Relaxed structures: F-43m GaAs(110) on Fm-3m Rb2Se(110)

2 cells of GaAs(110) on 1 of Rb2Se(110), with [001] along [1-10]; the film is strained by +0.0% and +0.0% in the plane and +0.1% along its normal. The learned potential PET-MAD placed the film on the substrate, for up to three pairs of terminations. DFT then relaxed up to 6 Å on each side of the interface, with the rest of the substrate held and the rest of the film rigid, and the same atoms of each slab alone.

The interface (24 As, 24 Ga, 14 Rb and 7 Se atoms), relaxed in r2SCAN+rVV10:
69
Lattice="5.6517 0 0 0 7.9927 0 0 0 56" pbc="T T F"
Rb 2.819 1.882 7.271
Rb 2.82 6.105 7.27
Se 5.64 7.99 7.478
Se 2.818 3.995 10.027
Rb 5.649 2.016 10.176
Rb 5.647 5.972 10.181
Se 0 0 12.957
Rb 2.826 1.998 12.957
Rb 2.826 5.994 12.957
Rb 0 1.998 15.783
Se 2.826 3.996 15.783
Rb 0 5.994 15.783
Se 0 0 18.608
Rb 2.826 1.998 18.608
Rb 2.826 5.994 18.608
Rb 0.112 2.103 21.317
Se 2.86 3.967 21.369
Rb 5.617 5.982 21.495
Rb 3.219 1.087 23.412
Se 0.455 7.923 24.18
Rb 1.564 4.558 24.638
As 3.802 2.285 26.387
As 3.771 6.26 26.389
Ga 5.232 0.238 26.45
Ga 4.881 4.284 27.122
As 1.052 0.25 28.436
Ga 2.504 2.204 28.469
Ga 2.509 6.286 28.481
As 1.128 4.249 28.578
Ga 5.33 0.256 30.484
As 3.891 2.238 30.501
Ga 5.287 4.248 30.545
As 3.895 6.262 30.509
As 1.075 0.253 32.507
Ga 2.488 2.251 32.507
As 1.075 4.249 32.507
Ga 2.488 6.248 32.507
Ga 5.314 0.253 34.506
As 3.901 2.251 34.506
Ga 5.314 4.249 34.506
As 3.901 6.248 34.506
As 1.075 0.253 36.505
Ga 2.488 2.251 36.505
As 1.075 4.249 36.505
Ga 2.488 6.248 36.505
Ga 5.314 0.253 38.505
As 3.901 2.251 38.505
Ga 5.314 4.249 38.505
As 3.901 6.248 38.505
As 1.075 0.253 40.504
Ga 2.488 2.251 40.504
As 1.075 4.249 40.504
Ga 2.488 6.248 40.504
Ga 5.314 0.253 42.503
As 3.901 2.251 42.503
Ga 5.314 4.249 42.503
As 3.901 6.248 42.503
As 1.05 0.253 44.517
Ga 2.473 2.251 44.484
As 1.05 4.249 44.517
Ga 2.473 6.247 44.484
As 3.909 2.248 46.483
As 3.909 6.244 46.483
Ga 5.328 0.25 46.583
Ga 5.328 4.246 46.583
Ga 2.08 2.244 48.065
Ga 2.08 6.241 48.065
As 0.89 0.245 48.735
As 0.89 4.242 48.735

The strained slab of F-43m GaAs(110) alone (24 As and 24 Ga atoms), relaxed in r2SCAN+rVV10:
48
Lattice="5.6517 0 0 0 7.9927 0 0 0 35.84" pbc="T T F"
As 3.711 2.244 6.689
As 3.713 6.239 6.69
Ga 4.9 0.247 7.359
Ga 4.903 4.243 7.359
Ga 2.499 2.249 8.841
Ga 2.499 6.244 8.841
As 1.079 0.25 8.94
As 1.079 4.245 8.941
Ga 5.298 0.253 10.94
As 3.874 2.25 10.908
Ga 5.299 4.248 10.941
As 3.874 6.247 10.908
As 1.072 0.253 12.923
Ga 2.485 2.251 12.923
As 1.072 4.249 12.923
Ga 2.485 6.247 12.923
Ga 5.311 0.253 14.922
As 3.898 2.251 14.922
Ga 5.311 4.249 14.922
As 3.898 6.247 14.922
As 1.072 0.253 16.921
Ga 2.485 2.251 16.921
As 1.072 4.249 16.921
Ga 2.485 6.247 16.921
Ga 5.311 0.253 18.921
As 3.898 2.251 18.921
Ga 5.311 4.249 18.921
As 3.898 6.247 18.921
As 1.072 0.253 20.92
Ga 2.485 2.251 20.92
As 1.072 4.249 20.92
Ga 2.485 6.247 20.92
Ga 5.311 0.253 22.919
As 3.898 2.251 22.919
Ga 5.311 4.249 22.919
As 3.898 6.247 22.919
As 1.047 0.252 24.933
Ga 2.47 2.25 24.9
As 1.047 4.249 24.933
Ga 2.47 6.247 24.9
As 3.906 2.247 26.898
As 3.906 6.244 26.898
Ga 5.325 0.249 26.998
Ga 5.325 4.246 26.998
Ga 2.077 2.244 28.481
Ga 2.077 6.241 28.481
As 0.887 0.245 29.151
As 0.887 4.241 29.151
